Relaxed structures from a DFT study of a regular In-O bond near the interface of amorphous HfO2 on amorphous In2O3

They can include metastable forms and reference structures, such as a clean host or a free molecule. Learned potentials proposed many of the starting structures, and made any amorphous part.

A reaction's end (H2Hf40In52O158), relaxed in r2SCAN:
252
Lattice="11 0 0 0 11 0 0 0 26.2338" pbc="T T T"
Hf 7.716 8.126 0.213
O 5.846 9.482 0.217
Hf 5.511 5.526 0.264
O 9.527 7.151 0.267
O 10.951 4.569 0.369
O 1.043 0.841 0.543
O 3.824 6.491 0.487
In 1.761 5.686 0.625
In 9.827 0.222 0.673
O 7.716 0.862 0.747
O 2.684 3.685 0.964
O 2.776 9.703 1.095
In 5.701 0.363 1.373
In 0.722 2.906 1.375
In 4.301 8.321 1.391
O 3.757 1.295 1.569
O 6.415 7.206 1.558
O 8.66 9.356 1.625
O 9.866 2.011 1.893
In 10.728 8.35 1.875
In 7.891 2.908 2.02
O 5.55 4.641 2.035
O 1.519 7.283 2.059
In 2.099 0.177 2.441
O 6.074 2.044 2.616
In 4.18 3.104 2.662
O 0.954 4.773 2.839
O 0.167 10.213 3.008
O 8.154 4.749 3.117
O 5.564 10.18 3.177
O 1.312 1.982 3.267
In 7.481 9.311 3.303
In 6.273 6.074 3.42
O 4.294 7.473 3.375
In 10.105 5.396 3.562
O 10.036 7.5 3.706
In 2.355 6.475 3.755
In 10.24 1.519 3.95
O 8.208 2.067 4.071
O 3.483 4.562 4.115
O 7.13 7.666 4.403
O 2.644 10.61 4.479
In 6.296 1.017 4.584
O 4.31 2.057 4.626
In 1.579 3.63 4.595
O 10.406 3.518 4.839
In 4.215 9.094 4.802
O 7.867 10.525 4.923
In 0.746 9.621 4.991
O 2.224 8.097 5.199
In 8.1 3.792 5.29
O 6.289 5.133 5.371
O 1.288 5.63 5.502
In 8.887 7.616 5.566
O 10.705 0.52 5.695
O 9.172 5.589 5.655
In 4.73 3.764 5.817
In 3.187 0.916 6.122
O 5.069 10.731 6.109
O 6.65 2.512 6.207
O 1.835 2.625 6.408
O 10.323 8.931 6.458
O 4.567 7.959 6.613
In 8.972 10.619 6.658
In 10.763 4.883 6.815
In 2.611 6.786 6.902
O 7.531 7.965 7.129
O 4.111 5.239 7.244
In 5.955 6.394 7.166
In 0.333 1.676 7.541
O 4.191 2.382 7.491
O 1.873 10.976 7.627
O 9.803 3.194 7.661
In 5.686 9.431 7.807
In 6.039 1.511 7.932
O 1.484 5.069 8.103
O 7.395 10.857 8.09
O 10.112 0.194 8.406
O 1.577 7.791 8.402
In 2.951 3.706 8.54
O 9.784 6.058 8.463
In 0.406 9.471 8.524
O 7.171 5.22 8.63
In 8.158 7.322 9.049
O 4.721 10.996 9.022
O 5.925 7.769 9.089
O 1.532 2.221 9.412
In 8.974 4.067 9.391
In 0.599 6.292 9.495
In 2.708 0.401 9.6
O 9.596 8.879 9.616
O 6.501 2.38 9.76
In 8.629 10.926 9.969
O 3.978 4.303 10.222
In 6.026 4.418 10.196
O 1.363 10.036 10.441
O 10.723 4.591 10.513
O 9.365 1.945 10.64
In 5.577 0.832 10.917
O 6.689 10.039 10.924
In 0.342 2.662 11.129
In 5.656 8.09 11.136
O 7.928 7.41 11.174
O 3.579 7.477 11.226
O 7.922 4.372 11.334
O 3.596 1.068 11.42
O 0.528 7.19 11.363
O 5.765 5.948 11.679
In 9.729 8.347 11.719
In 2.037 8.67 11.854
In 3.752 5.501 12.003
O 9.079 10.344 12.017
O 1.851 4.604 12.147
In 8.306 2.625 12.433
In 10.914 5.493 12.521
O 6.757 1.228 12.565
In 7.599 6.006 12.73
O 0.998 1.499 12.823
O 10.306 3.592 13.004
In 3.134 2.162 13.113
H 1.845 4.242 13.118
O 4.535 3.673 13.17
O 5.868 8.632 13.22
In 7.209 10.264 13.186
O 0.217 9.001 13.293
O 9.493 6.836 13.356
In 10.495 10.954 13.367
O 3.148 9.036 13.588
O 9.277 1.534 14.056
O 7.285 3.491 14.235
O 3.958 6.086 14.167
O 1.758 3.701 14.388
O 6.681 6.032 14.589
O 3.672 0.928 14.674
Hf 0.155 2.556 14.676
Hf 4.571 8.066 14.737
O 8.776 9.313 14.657
Hf 5.479 4.269 14.835
O 0.596 6.119 14.787
In 2.247 10.346 14.895
H 10.916 5.474 15.052
Hf 10.396 8.048 15.117
O 6.912 0.311 15.178
O 0.5 0.437 15.205
Hf 7.962 2.147 15.629
Hf 2.523 5.414 15.581
O 9.786 3.649 15.713
O 1.236 8.612 15.681
O 6.231 8.415 15.869
O 3.68 3.854 16.014
O 3.878 9.673 16.127
Hf 4.954 0.569 16.233
O 9.239 6.49 16.243
O 5.927 2.55 16.273
O 3.409 7.094 16.389
Hf 7.168 6.802 16.479
Hf 8.086 10.033 16.501
O 9.162 0.782 16.615
O 0.926 2.356 16.664
O 5.753 5.312 16.737
O 10.067 9.297 16.872
Hf 0.108 0.688 17.445
Hf 9.4 4.703 17.35
O 1.744 4.99 17.378
Hf 2.305 8.428 17.413
O 8.067 3.183 17.487
O 6.277 10.67 17.513
O 3.686 1.12 17.66
Hf 2.593 3.046 17.702
O 7.869 8.316 17.78
O 1.564 10.335 17.825
Hf 6.27 3.934 18.032
O 0.677 7.418 18.153
O 7.676 5.574 18.275
O 4.434 3.38 18.579
O 10.631 4.399 18.818
Hf 9.943 8.557 18.815
O 8.519 10.322 18.812
O 1.515 1.58 18.995
O 10.094 1.517 19.053
Hf 6.6 9.606 19.143
O 3.169 8.969 19.226
Hf 2.95 0.073 19.395
Hf 1.23 5.768 19.4
O 5.853 7.772 19.377
O 2.155 3.822 19.642
O 3.167 6.219 19.565
O 9.094 7.132 19.901
O 4.983 10.633 19.927
O 6.163 4.413 20.1
Hf 0.259 2.864 20.157
Hf 7.168 6.348 20.24
O 10.55 9.838 20.225
Hf 8.955 0.548 20.43
Hf 4.13 3.595 20.549
Hf 4.05 7.599 20.539
O 7.224 1.741 20.579
O 0.547 7.349 20.67
O 3.695 1.631 20.786
O 7.221 10.187 21.047
O 0.321 4.848 21.192
O 1.958 10.682 21.221
O 8.464 5.072 21.291
O 9.595 2.432 21.352
O 5.504 6.592 21.532
Hf 5.653 0.708 21.55
Hf 0.882 9.03 21.74
Hf 7.482 3.425 21.832
Hf 9.93 6.472 21.849
O 1.111 2.4 21.995
O 3.228 4.675 21.965
O 7.824 7.546 21.971
O 2.814 7.982 22.074
O 5.402 2.784 22.153
O 9.357 0.061 22.364
O 10.036 8.473 22.63
O 4.271 10.864 22.719
Hf 2.5 1.009 22.823
Hf 8.066 9.506 22.88
Hf 1.347 4.39 23.031
O 6.492 4.727 23.184
O 0.639 6.389 23.23
Hf 10.248 1.718 23.303
Hf 6.558 6.746 23.399
O 6.802 0.268 23.485
O 8.239 2.722 23.516
Hf 4.469 4.361 23.611
O 6.174 8.777 23.616
O 0.838 0.533 23.83
O 3.002 2.787 23.793
O 1.181 8.977 23.82
O 9.18 6.242 23.872
O 10.774 3.593 23.994
O 4.634 6.379 24.041
Hf 2.656 7.263 24.055
O 2.54 5.187 24.479
Hf 5.051 10.257 24.538
Hf 10.483 7.832 24.69
O 3.162 0.406 24.849
O 8.582 8.96 24.778
O 3.538 8.886 24.925
O 9.37 1.048 25.022
Hf 7.446 1.725 25.111
In 9.384 4.696 25.278
O 6.953 6.497 25.416
O 5.493 1.109 25.546
O 4.981 3.853 25.501
Hf 1.777 10.091 25.539
O 1.271 7.313 25.604
In 3.534 2.233 25.863
O 7.852 3.545 26.157
O 10.878 9.483 26.204

A reaction's end (H2Hf40In52O158), relaxed in r2SCAN:
252
Lattice="11 0 0 0 11 0 0 0 26.2338" pbc="T T T"
O 10.883 9.497 0.016
Hf 7.718 8.146 0.214
Hf 5.569 5.496 0.328
O 9.524 7.153 0.265
O 5.838 9.475 0.255
O 10.987 4.583 0.417
O 3.884 6.465 0.535
In 9.836 0.24 0.625
O 1.069 0.84 0.567
In 1.802 5.709 0.589
O 7.734 0.875 0.741
O 2.722 3.688 0.994
O 2.795 9.683 1.114
In 5.733 0.351 1.388
In 0.766 2.917 1.415
In 4.322 8.304 1.423
O 3.785 1.28 1.593
O 6.5 7.198 1.645
O 8.669 9.346 1.666
O 9.909 1.99 1.882
In 10.724 8.338 1.904
In 7.933 2.872 2.041
O 5.578 4.618 2.104
O 1.51 7.263 2.089
In 2.128 0.156 2.449
O 6.103 2.028 2.633
In 4.189 3.078 2.696
O 1.024 4.767 2.893
O 8.255 4.729 3.03
O 0.203 10.194 3.077
O 5.634 10.166 3.215
O 1.378 1.96 3.287
In 7.494 9.175 3.334
O 4.259 7.502 3.397
In 6.498 5.941 3.453
In 10.157 5.338 3.61
O 10.012 7.457 3.731
In 2.363 6.446 3.795
In 10.292 1.417 3.904
O 8.254 1.989 4.079
O 3.504 4.516 4.178
O 7.152 7.578 4.509
O 2.696 10.557 4.486
In 6.348 0.945 4.556
O 4.354 2 4.639
O 10.429 3.416 4.737
In 1.573 3.612 4.663
In 4.247 9.042 4.854
O 7.91 10.426 4.935
In 0.813 9.601 5.051
O 2.25 8.048 5.29
O 6.425 5.003 5.41
In 8.313 3.576 5.502
O 1.272 5.591 5.568
In 8.959 7.518 5.644
O 10.719 0.47 5.689
O 9.243 5.489 5.676
In 4.806 3.71 5.811
In 3.214 0.869 6.115
O 5.119 10.681 6.143
O 6.7 2.382 6.205
O 1.843 2.559 6.437
O 10.376 8.884 6.467
O 4.633 7.901 6.637
In 9.003 10.546 6.663
In 10.765 4.946 7.033
In 2.633 6.724 6.998
In 6.033 6.321 7.146
O 4.189 5.184 7.236
O 7.596 7.88 7.19
O 9.642 3.097 7.405
In 0.337 1.582 7.525
O 4.223 2.321 7.457
O 1.895 10.88 7.556
In 6.019 1.345 7.851
In 5.754 9.305 7.867
O 1.585 5.021 8.135
O 7.422 10.75 8.081
O 10.101 6.463 8.326
O 10.141 0.092 8.39
In 2.971 3.593 8.527
O 7.299 5.126 8.584
O 1.713 7.686 8.584
In 0.363 9.236 8.563
O 4.726 10.919 8.972
In 8.278 7.15 9.094
O 5.956 7.61 9.105
O 1.523 2.142 9.35
In 8.714 3.471 9.328
In 2.68 0.322 9.541
O 6.637 2.361 9.583
In 0.724 6.039 9.738
O 9.556 8.854 9.69
O 10.487 4.309 9.945
In 8.653 10.798 10.004
O 4.056 4.146 10.178
In 6.05 4.458 10.165
O 1.353 9.983 10.381
O 9.327 1.793 10.62
In 5.605 0.788 10.817
O 6.675 9.972 10.845
In 0.373 2.852 11.104
O 7.93 7.278 11.192
In 5.683 7.968 11.158
O 3.629 1.062 11.29
O 7.847 4.25 11.288
O 3.58 7.417 11.258
O 0.453 7.167 11.437
O 1.661 4.759 11.531
O 5.74 5.861 11.733
In 9.694 8.265 11.812
In 2.012 8.651 11.807
In 3.666 5.379 11.936
O 9.022 10.279 12.072
In 8.286 2.571 12.417
O 6.711 1.195 12.484
O 1.044 1.667 12.781
In 7.676 5.84 12.754
O 10.221 3.683 12.86
In 3.104 2.172 12.974
In 0.224 5.511 12.994
O 4.433 3.696 13.12
H 2.333 6.92 13.194
O 5.856 8.614 13.186
In 7.136 10.252 13.179
O 0.217 9.004 13.314
O 9.507 6.791 13.424
O 3.188 9.173 13.494
In 10.254 10.815 13.645
H 1.807 7.189 13.655
O 9.269 1.597 14.025
O 7.19 3.477 14.158
O 1.552 4.057 14.246
O 4.062 6.069 14.23
O 3.668 1.031 14.609
Hf 0.157 2.673 14.564
O 6.765 5.997 14.617
O 8.773 9.39 14.647
Hf 4.53 8.132 14.719
Hf 5.391 4.338 14.81
In 2.244 10.456 14.785
O 0.636 6.352 14.972
O 6.884 0.359 15.142
O 0.51 0.567 15.167
Hf 10.435 7.984 15.183
Hf 7.939 2.228 15.614
O 9.686 3.639 15.645
Hf 2.439 5.503 15.566
O 1.2 8.852 15.695
O 6.197 8.454 15.819
O 3.581 3.849 15.939
O 3.854 9.776 16.076
Hf 4.925 0.645 16.198
O 5.903 2.615 16.273
O 9.169 6.551 16.296
O 3.33 7.226 16.32
Hf 7.114 6.836 16.481
Hf 8.054 10.08 16.496
O 9.142 0.821 16.579
O 0.913 2.486 16.593
O 5.674 5.356 16.732
O 10.01 9.313 16.883
Hf 9.399 4.749 17.273
Hf 0.1 0.82 17.403
O 1.801 5.08 17.421
Hf 2.26 8.558 17.375
O 8.046 3.243 17.474
O 6.243 10.733 17.49
O 3.658 1.175 17.641
Hf 2.581 3.132 17.669
O 7.799 8.383 17.781
O 1.49 10.438 17.88
Hf 6.245 3.988 18.018
O 0.664 7.502 18.132
O 7.64 5.615 18.265
O 4.407 3.442 18.574
O 10.623 4.474 18.775
Hf 9.916 8.626 18.817
O 8.488 10.389 18.809
O 10.072 1.586 19.037
O 1.49 1.693 18.957
Hf 6.571 9.678 19.131
O 3.155 9.055 19.198
Hf 2.919 0.162 19.379
Hf 1.219 5.843 19.38
O 5.828 7.842 19.376
O 3.158 6.276 19.606
O 2.133 3.9 19.664
O 9.059 7.196 19.904
O 4.955 10.71 19.925
Hf 0.234 2.95 20.139
O 6.133 4.47 20.104
Hf 7.143 6.404 20.22
O 10.499 9.907 20.251
Hf 8.946 0.601 20.425
Hf 4.091 3.674 20.541
Hf 4.029 7.693 20.521
O 7.204 1.796 20.591
O 0.511 7.427 20.656
O 3.668 1.704 20.79
O 7.195 10.239 21.056
O 0.283 4.917 21.191
O 1.927 10.757 21.215
O 9.581 2.491 21.344
O 8.431 5.135 21.295
Hf 5.626 0.773 21.542
O 5.482 6.665 21.521
Hf 0.85 9.103 21.736
Hf 7.45 3.487 21.831
Hf 9.903 6.533 21.841
O 1.089 2.472 21.999
O 3.199 4.726 21.999
O 7.807 7.595 21.995
O 2.788 8.07 22.059
O 5.374 2.845 22.161
O 9.331 0.123 22.373
O 10.017 8.526 22.643
O 4.258 10.922 22.733
Hf 2.475 1.065 22.825
Hf 8.053 9.558 22.884
Hf 1.321 4.447 23.031
O 6.465 4.781 23.201
O 0.65 6.457 23.22
Hf 10.236 1.786 23.285
Hf 6.499 6.8 23.384
O 6.788 0.318 23.511
O 8.213 2.769 23.511
Hf 4.446 4.398 23.627
O 6.168 8.83 23.641
O 0.818 0.594 23.824
O 2.997 2.821 23.823
O 1.16 9.035 23.827
O 9.208 6.281 23.895
O 10.756 3.654 24.013
O 4.575 6.433 23.989
Hf 2.632 7.308 24.017
O 2.503 5.228 24.518
Hf 5.037 10.302 24.538
Hf 10.479 7.87 24.688
O 8.589 9.016 24.802
O 3.146 0.429 24.869
O 3.533 8.913 24.916
O 9.366 1.114 25.017
Hf 7.441 1.769 25.102
In 9.404 4.754 25.333
O 6.901 6.554 25.425
O 4.987 3.884 25.52
O 5.493 1.13 25.58
O 1.284 7.373 25.614
Hf 1.79 10.089 25.56
In 3.547 2.243 25.88
O 7.849 3.593 26.184

A reaction's end (H2Hf40In52O158), relaxed in r2SCAN:
252
Lattice="11 0 0 0 11 0 0 0 26.2338" pbc="T T T"
Hf 5.527 5.536 0.242
Hf 7.732 8.154 0.181
O 5.857 9.514 0.248
O 9.54 7.189 0.279
O 10.939 4.592 0.391
In 1.778 5.686 0.537
O 3.839 6.488 0.523
O 1.054 0.865 0.57
In 9.837 0.243 0.654
O 7.723 0.897 0.76
O 2.683 3.69 0.99
O 2.772 9.693 1.13
In 5.706 0.388 1.37
In 0.72 2.925 1.39
In 4.321 8.332 1.36
O 3.758 1.3 1.586
O 6.437 7.251 1.585
O 8.662 9.383 1.633
O 9.875 2.016 1.912
In 10.719 8.348 1.859
In 7.891 2.892 1.998
O 5.547 4.66 2.037
O 1.471 7.226 2.049
In 2.092 0.182 2.442
O 6.067 2.063 2.635
In 4.174 3.12 2.65
O 0.929 4.736 2.874
O 0.175 10.197 3.035
O 8.15 4.724 3.13
O 5.574 10.213 3.206
O 1.308 1.97 3.296
In 7.462 9.275 3.275
In 6.278 6.072 3.409
O 4.274 7.492 3.369
In 10.096 5.396 3.557
In 2.346 6.459 3.728
O 9.986 7.497 3.695
In 10.239 1.506 3.953
O 8.203 2.03 4.073
O 3.466 4.561 4.119
O 7.09 7.666 4.423
O 2.636 10.601 4.501
In 6.287 0.993 4.57
O 4.288 2.054 4.627
In 1.558 3.622 4.613
In 4.204 9.088 4.799
O 10.378 3.498 4.864
O 7.862 10.479 4.92
In 0.739 9.611 5
O 2.206 8.079 5.187
In 8.093 3.771 5.269
O 6.281 5.124 5.37
O 1.257 5.624 5.496
O 9.152 5.58 5.636
In 8.86 7.603 5.562
O 10.688 0.508 5.701
In 4.722 3.759 5.803
In 3.168 0.914 6.126
O 5.059 10.731 6.111
O 6.635 2.494 6.19
O 1.805 2.607 6.418
O 10.298 8.918 6.433
O 4.547 7.964 6.606
In 8.959 10.604 6.651
In 10.727 4.872 6.821
In 2.574 6.764 6.888
O 7.517 7.945 7.132
O 4.083 5.24 7.205
In 5.925 6.386 7.177
O 4.17 2.391 7.466
In 0.305 1.661 7.561
O 1.849 10.961 7.616
O 9.77 3.174 7.652
In 5.671 9.423 7.821
In 6.003 1.494 7.909
O 7.373 10.855 8.05
O 1.46 5.042 8.087
O 10.086 0.167 8.398
O 9.767 6.043 8.426
O 1.506 7.741 8.358
In 2.916 3.681 8.54
In 0.38 9.438 8.55
O 7.144 5.193 8.609
In 8.145 7.28 9.045
O 4.681 10.997 8.974
O 5.877 7.739 9.058
O 1.494 2.202 9.401
In 8.951 4.007 9.419
In 0.567 6.235 9.513
In 2.671 0.381 9.609
O 9.562 8.862 9.583
O 6.463 2.359 9.721
In 8.599 10.924 9.978
O 3.964 4.324 10.164
In 6 4.4 10.2
O 1.392 9.96 10.401
O 10.665 4.585 10.502
O 9.328 1.968 10.595
O 6.667 10.023 10.809
In 5.55 0.808 10.902
O 7.894 7.381 11.132
In 5.627 8.06 11.121
In 0.322 2.704 11.169
O 3.539 7.442 11.207
O 7.865 4.345 11.31
O 0.482 7.17 11.332
O 3.576 1.076 11.381
O 5.735 5.937 11.654
In 9.696 8.331 11.706
In 1.995 8.607 11.903
O 1.837 4.495 12.002
In 3.724 5.469 12.023
O 9.066 10.332 11.976
O 6.767 1.178 12.5
In 8.273 2.63 12.457
In 10.995 5.535 12.684
In 7.564 5.989 12.731
O 0.97 1.494 12.807
O 10.27 3.619 12.972
H 1.831 4.182 13.003
In 3.093 2.167 13.104
O 4.523 3.644 13.089
O 5.873 8.615 13.163
O 0.237 9.024 13.22
In 7.205 10.24 13.193
O 9.431 6.855 13.31
In 10.389 10.886 13.497
O 3.181 9.031 13.57
O 9.247 1.517 14.01
O 7.18 3.448 14.209
O 3.928 6.011 14.168
O 1.736 3.727 14.278
O 0.873 6.46 14.392
O 3.706 0.925 14.631
O 6.608 6.033 14.563
O 8.858 9.37 14.578
Hf 0.128 2.602 14.651
Hf 4.559 8.006 14.73
Hf 5.367 4.279 14.833
In 2.272 10.377 14.844
Hf 10.481 7.936 15.044
O 6.9 0.264 15.142
O 0.535 0.511 15.212
Hf 7.936 2.151 15.644
O 9.587 3.475 15.598
Hf 2.288 5.441 15.574
O 1.208 8.757 15.694
O 6.245 8.401 15.819
O 3.605 3.827 15.937
O 9.192 6.494 16.126
O 3.879 9.677 16.123
Hf 4.978 0.562 16.22
H 0.272 5.018 16.218
O 5.919 2.525 16.308
O 3.323 7.124 16.291
Hf 7.171 6.776 16.473
Hf 8.115 9.991 16.464
O 9.172 0.738 16.595
O 0.921 2.473 16.659
O 5.756 5.288 16.736
O 10.025 9.177 16.843
Hf 9.574 4.716 17.158
Hf 0.136 0.777 17.424
Hf 2.316 8.495 17.365
O 8.121 3.191 17.487
O 6.311 10.675 17.496
O 2.093 5.067 17.562
O 3.699 1.105 17.654
Hf 2.669 3.087 17.689
O 7.831 8.309 17.788
O 1.519 10.37 17.87
Hf 6.353 3.939 18.035
O 0.734 7.421 18.139
O 7.726 5.599 18.252
O 4.493 3.378 18.59
O 10.715 4.438 18.77
Hf 9.985 8.572 18.799
O 8.555 10.312 18.819
O 10.1 1.548 19.045
O 1.527 1.621 18.979
Hf 6.629 9.623 19.128
O 3.171 8.964 19.219
Hf 2.951 0.1 19.377
Hf 1.311 5.778 19.394
O 5.873 7.798 19.411
O 2.187 3.809 19.714
O 3.268 6.147 19.741
O 9.144 7.149 19.907
O 4.987 10.652 19.911
Hf 0.269 2.911 20.129
O 6.214 4.444 20.108
Hf 7.218 6.367 20.189
O 10.573 9.858 20.238
Hf 8.978 0.564 20.418
Hf 4.135 3.672 20.535
O 7.241 1.765 20.582
Hf 4.093 7.638 20.563
O 0.598 7.377 20.674
O 3.723 1.672 20.783
O 7.224 10.222 21.051
O 0.331 4.875 21.211
O 1.984 10.714 21.229
O 9.609 2.464 21.348
O 8.475 5.118 21.324
Hf 5.64 0.753 21.502
O 5.547 6.597 21.557
Hf 0.902 9.06 21.726
Hf 7.5 3.455 21.821
Hf 9.966 6.501 21.831
O 1.109 2.421 22.013
O 3.237 4.69 22.038
O 7.852 7.597 21.969
O 2.86 8.025 22.106
O 5.416 2.829 22.154
O 9.373 0.088 22.363
O 10.067 8.499 22.636
O 4.302 10.902 22.73
Hf 2.507 1.033 22.82
Hf 8.083 9.53 22.868
Hf 1.361 4.411 23.037
O 6.528 4.725 23.242
O 0.664 6.419 23.249
Hf 10.273 1.746 23.283
Hf 6.595 6.75 23.37
O 6.83 0.282 23.524
O 8.262 2.745 23.517
Hf 4.503 4.356 23.621
O 6.208 8.781 23.661
O 0.856 0.556 23.844
O 3.018 2.796 23.825
O 1.207 9.006 23.821
O 9.199 6.273 23.881
O 10.792 3.611 24.017
Hf 2.688 7.281 24.048
O 4.663 6.37 24.082
O 2.524 5.209 24.539
Hf 5.075 10.285 24.527
Hf 10.505 7.855 24.675
O 8.624 9.005 24.784
O 3.176 0.402 24.866
O 9.387 1.079 25.026
O 3.57 8.889 24.955
Hf 7.462 1.73 25.083
In 9.386 4.697 25.256
O 6.971 6.524 25.43
O 4.973 3.858 25.535
Hf 1.797 10.081 25.536
O 5.501 1.131 25.56
O 1.3 7.381 25.612
In 3.527 2.235 25.868
O 7.854 3.569 26.163
O 10.896 9.513 26.229

A reaction's end (H2Hf40In52O158), relaxed in r2SCAN:
252
Lattice="11 0 0 0 11 0 0 0 26.2338" pbc="T T T"
O 10.883 9.495 0.014
Hf 7.718 8.142 0.215
Hf 5.567 5.494 0.326
O 9.525 7.155 0.27
O 5.837 9.474 0.259
O 10.986 4.579 0.411
O 3.881 6.462 0.534
In 9.837 0.237 0.633
O 1.066 0.841 0.568
In 1.801 5.704 0.586
O 7.733 0.872 0.746
O 2.719 3.686 0.995
O 2.791 9.684 1.115
In 5.73 0.35 1.391
In 0.762 2.916 1.414
In 4.317 8.301 1.421
O 3.783 1.28 1.595
O 6.491 7.197 1.643
O 8.664 9.342 1.67
O 9.902 1.992 1.89
In 10.721 8.332 1.901
In 7.927 2.875 2.041
O 5.578 4.615 2.103
O 1.51 7.259 2.084
In 2.122 0.157 2.449
O 6.1 2.026 2.639
In 4.188 3.078 2.697
O 1.015 4.764 2.892
O 8.256 4.739 3.011
O 0.196 10.194 3.065
O 5.622 10.172 3.224
O 1.371 1.96 3.289
In 7.483 9.182 3.334
O 4.252 7.507 3.399
In 6.499 5.941 3.45
In 10.151 5.34 3.61
O 10.031 7.462 3.744
In 2.359 6.448 3.792
In 10.284 1.432 3.913
O 8.245 2.006 4.092
O 3.502 4.516 4.175
O 7.158 7.577 4.502
O 2.678 10.563 4.495
In 6.338 0.952 4.569
O 4.347 2 4.647
In 1.573 3.613 4.659
O 10.429 3.424 4.757
In 4.232 9.049 4.854
O 7.896 10.437 4.935
In 0.791 9.593 5.035
O 2.238 8.052 5.285
O 6.418 5.003 5.411
In 8.298 3.581 5.52
O 1.273 5.594 5.564
In 8.957 7.522 5.649
O 10.71 0.472 5.69
O 9.229 5.492 5.668
In 4.799 3.712 5.815
In 3.2 0.871 6.127
O 6.689 2.381 6.227
O 5.095 10.681 6.161
O 1.834 2.564 6.439
O 10.365 8.896 6.468
O 4.618 7.907 6.64
In 8.988 10.552 6.664
In 10.76 4.945 7.012
In 2.623 6.736 6.995
In 6.022 6.33 7.148
O 4.177 5.192 7.231
O 7.583 7.885 7.184
O 9.633 3.107 7.419
In 0.325 1.591 7.526
O 4.21 2.328 7.467
O 1.882 10.898 7.59
In 6.002 1.359 7.885
In 5.726 9.319 7.878
O 1.57 5.031 8.132
O 7.402 10.756 8.079
O 10.085 6.464 8.299
O 10.119 0.11 8.391
In 2.963 3.611 8.528
O 7.29 5.132 8.587
O 1.701 7.705 8.578
In 0.369 9.274 8.563
O 4.707 10.938 9.012
In 8.273 7.162 9.083
O 5.948 7.625 9.106
In 8.707 3.485 9.339
O 1.503 2.169 9.355
In 2.666 0.359 9.579
O 6.627 2.364 9.616
In 0.701 6.065 9.715
O 9.559 8.862 9.678
O 10.462 4.349 9.973
In 8.625 10.803 9.997
O 4.051 4.182 10.166
In 6.047 4.464 10.173
O 1.339 10.007 10.408
O 9.328 1.801 10.629
O 6.676 9.987 10.846
In 5.576 0.794 10.877
In 0.357 2.872 11.098
O 7.932 7.291 11.18
In 5.69 7.987 11.163
O 3.596 1.126 11.333
O 7.844 4.256 11.299
O 3.588 7.428 11.258
O 0.463 7.168 11.429
O 1.666 4.739 11.544
O 5.743 5.878 11.731
In 9.702 8.27 11.8
In 2.022 8.655 11.811
In 3.671 5.388 11.938
O 9.044 10.284 12.056
In 8.281 2.577 12.431
O 6.734 1.175 12.507
In 7.677 5.859 12.746
O 0.96 1.588 12.758
O 10.23 3.68 12.873
In 3.041 2.23 13.039
In 0.219 5.51 12.971
O 4.452 3.696 13.112
H 2.349 6.942 13.187
O 5.871 8.627 13.193
In 7.199 10.241 13.218
O 0.23 9.031 13.289
O 9.513 6.802 13.405
In 10.461 10.958 13.39
O 3.195 9.186 13.498
H 1.81 7.186 13.646
O 9.274 1.572 14.023
O 7.197 3.475 14.164
O 1.608 3.953 14.219
O 4.059 6.063 14.217
O 3.652 1.042 14.625
Hf 0.132 2.667 14.602
O 6.771 6 14.607
Hf 4.534 8.126 14.711
O 8.755 9.332 14.662
Hf 5.4 4.337 14.805
In 2.251 10.448 14.817
O 0.64 6.32 14.925
O 6.894 0.358 15.151
O 0.509 0.559 15.158
Hf 10.424 8.015 15.155
Hf 7.939 2.218 15.616
O 9.684 3.648 15.646
Hf 2.438 5.491 15.555
O 1.208 8.819 15.683
O 6.174 8.439 15.836
O 3.592 3.848 15.94
O 3.861 9.766 16.082
Hf 4.932 0.639 16.199
O 5.907 2.609 16.274
O 9.192 6.558 16.291
O 3.326 7.205 16.311
Hf 7.129 6.839 16.468
Hf 8.08 10.081 16.483
O 9.143 0.833 16.593
O 0.897 2.476 16.609
O 5.688 5.358 16.723
O 10.041 9.347 16.888
Hf 9.401 4.757 17.28
Hf 0.096 0.791 17.401
O 1.793 5.068 17.407
Hf 2.263 8.537 17.375
O 8.05 3.246 17.472
O 6.253 10.727 17.486
O 3.669 1.173 17.643
Hf 2.583 3.121 17.667
O 7.823 8.384 17.768
O 1.516 10.427 17.858
Hf 6.249 3.989 18.012
O 0.666 7.492 18.136
O 7.647 5.619 18.26
O 4.409 3.445 18.569
O 10.623 4.467 18.78
Hf 9.918 8.621 18.811
O 8.495 10.383 18.816
O 10.081 1.57 19.041
O 1.497 1.675 18.958
Hf 6.58 9.671 19.122
O 3.159 9.04 19.196
Hf 2.926 0.15 19.374
Hf 1.222 5.833 19.381
O 5.839 7.834 19.371
O 3.162 6.266 19.6
O 2.135 3.889 19.656
O 9.065 7.19 19.904
O 4.961 10.699 19.921
Hf 0.24 2.936 20.136
O 6.141 4.463 20.099
Hf 7.149 6.398 20.22
O 10.513 9.894 20.245
Hf 8.949 0.595 20.428
Hf 4.098 3.666 20.537
Hf 4.036 7.682 20.517
O 7.209 1.789 20.593
O 0.52 7.412 20.661
O 3.677 1.696 20.784
O 7.197 10.231 21.056
O 0.29 4.906 21.191
O 1.937 10.746 21.214
O 9.586 2.484 21.346
O 8.437 5.128 21.296
Hf 5.629 0.765 21.537
O 5.487 6.657 21.519
Hf 0.857 9.092 21.733
Hf 7.456 3.48 21.832
Hf 9.909 6.525 21.841
O 1.094 2.461 21.996
O 3.204 4.717 21.995
O 7.811 7.587 21.996
O 2.796 8.06 22.057
O 5.379 2.84 22.158
O 9.337 0.112 22.373
O 10.022 8.518 22.642
O 4.264 10.918 22.734
Hf 2.479 1.057 22.823
Hf 8.055 9.55 22.883
Hf 1.326 4.438 23.029
O 6.47 4.774 23.202
O 0.653 6.448 23.22
Hf 10.24 1.776 23.287
Hf 6.503 6.794 23.384
O 6.793 0.31 23.515
O 8.218 2.763 23.513
Hf 4.45 4.391 23.624
O 6.17 8.823 23.643
O 0.823 0.586 23.826
O 3 2.815 23.82
O 1.164 9.028 23.824
O 9.211 6.274 23.897
O 10.761 3.644 24.011
O 4.579 6.426 23.989
Hf 2.636 7.302 24.017
O 2.507 5.222 24.515
Hf 5.04 10.297 24.539
Hf 10.48 7.864 24.688
O 8.59 9.008 24.801
O 3.149 0.425 24.87
O 3.534 8.908 24.919
O 9.37 1.107 25.02
Hf 7.444 1.76 25.103
In 9.404 4.74 25.325
O 6.904 6.549 25.426
O 4.985 3.88 25.519
O 5.494 1.126 25.582
O 1.285 7.368 25.613
Hf 1.79 10.086 25.557
In 3.546 2.24 25.88
O 7.848 3.585 26.182
